Relaxed structures: Fm-3m KF(100) on F-43m BN(100)

1 cell of KF(100) on 2 of BN(100), with [01-1] along [001]; the film is strained by −3.2% and −3.2% in the plane and +1.3% along its normal. The learned potential PET-MAD placed the film on the substrate, for up to three pairs of terminations. DFT then relaxed up to 6 Å on each side of the interface, with the rest of the substrate held and the rest of the film rigid, and the same atoms of each slab alone.

The interface (16 B, 7 F, 7 K and 16 N atoms), relaxed in r2SCAN+rVV10:
46
Lattice="2.5531 2.5531 0 -2.5531 2.5531 0 0 0 44.8" pbc="T T F"
B 2.55 2.555 6.698
N -0.001 1.27 7.082
N -0.001 3.839 7.079
B -1.276 1.277 7.986
B 1.276 1.277 7.986
N -1.264 2.553 8.894
N 1.264 2.553 8.893
B 0 0 9.8
B 0.001 2.554 9.801
N 0 1.276 10.69
N 0 3.83 10.69
B -1.276 1.276 11.593
B 1.276 1.276 11.593
N -1.277 2.553 12.495
N 1.277 2.553 12.495
B 0 0 13.398
B 0 2.553 13.398
N 0 1.276 14.301
N 0 3.83 14.301
B -1.276 1.276 15.203
B 1.276 1.276 15.203
N -1.277 2.553 16.106
N 1.277 2.553 16.106
B 0 0 17.007
B 0 2.551 17.01
N 0 1.262 17.91
N 0 3.842 17.908
B -1.271 3.822 18.817
B 1.271 3.822 18.817
N -1.246 2.557 19.728
N 1.246 2.557 19.728
B 0 2.483 20.277
F 0 2.282 21.926
K 0 4.853 21.992
K -0.004 2.283 24.709
F -0.005 4.836 24.718
F -0.004 2.274 27.376
K -0.004 4.827 27.376
K -0.004 2.274 30.049
F -0.004 4.827 30.049
F -0.004 2.274 32.722
K -0.004 4.827 32.722
K 0.005 2.281 35.398
F 0.003 4.834 35.405
F -0.005 2.273 38.054
K -0.005 4.827 38.077

The strained slab of Fm-3m KF(100) alone (7 F and 7 K atoms), relaxed in r2SCAN+rVV10:
14
Lattice="2.5531 2.5531 0 -2.5531 2.5531 0 0 0 30.24" pbc="T T F"
F -0.007 2.259 7.108
K -0.006 4.807 7.087
K -0.004 2.256 9.779
F -0.004 4.809 9.774
F -0.011 2.253 12.451
K -0.011 4.806 12.451
K -0.011 2.253 15.125
F -0.011 4.806 15.125
F -0.011 2.253 17.798
K -0.011 4.806 17.798
K -0.003 2.26 20.474
F -0.004 4.813 20.48
F -0.012 2.252 23.13
K -0.012 4.806 23.153

The interface (16 B, 7 F, 7 K and 16 N atoms), relaxed in r2SCAN+rVV10:
46
Lattice="2.5531 2.5531 0 -2.5531 2.5531 0 0 0 48" pbc="T T F"
N -0.002 3.834 7.355
B -0.996 3.83 8.308
B 0.99 3.831 8.308
N -1.277 2.553 9.133
N 1.275 2.553 9.133
B 0 0.021 10.057
B 0 2.533 10.058
N -0.001 1.276 10.948
N -0.001 3.83 10.938
B -1.276 1.276 11.847
B 1.276 1.276 11.847
N -1.277 2.553 12.75
N 1.277 2.553 12.75
B 0 0 13.653
B 0 2.553 13.653
N 0 1.276 14.555
N 0 3.83 14.555
B -1.276 1.276 15.458
B 1.276 1.276 15.458
N -1.277 2.553 16.361
N 1.277 2.553 16.361
B 0 0 17.263
B 0 2.553 17.263
N 0 1.277 18.167
N 0 3.83 18.163
B -1.261 3.83 19.066
B 1.261 3.83 19.066
N -1.277 2.553 19.98
N 1.276 2.553 19.98
B -0.001 0.278 20.824
B -0.001 2.276 20.824
N -0.001 1.277 21.739
K 0.001 1.308 24.581
F 0.001 3.861 24.552
F 0.005 1.319 27.236
K 0.005 3.872 27.226
K 0.007 1.323 29.903
F 0.007 3.877 29.903
F 0.007 1.323 32.576
K 0.007 3.877 32.576
K 0.007 1.323 35.249
F 0.007 3.877 35.249
F 0.013 1.331 37.931
K 0.015 3.884 37.925
K 0.006 1.323 40.604
F 0.005 3.876 40.581
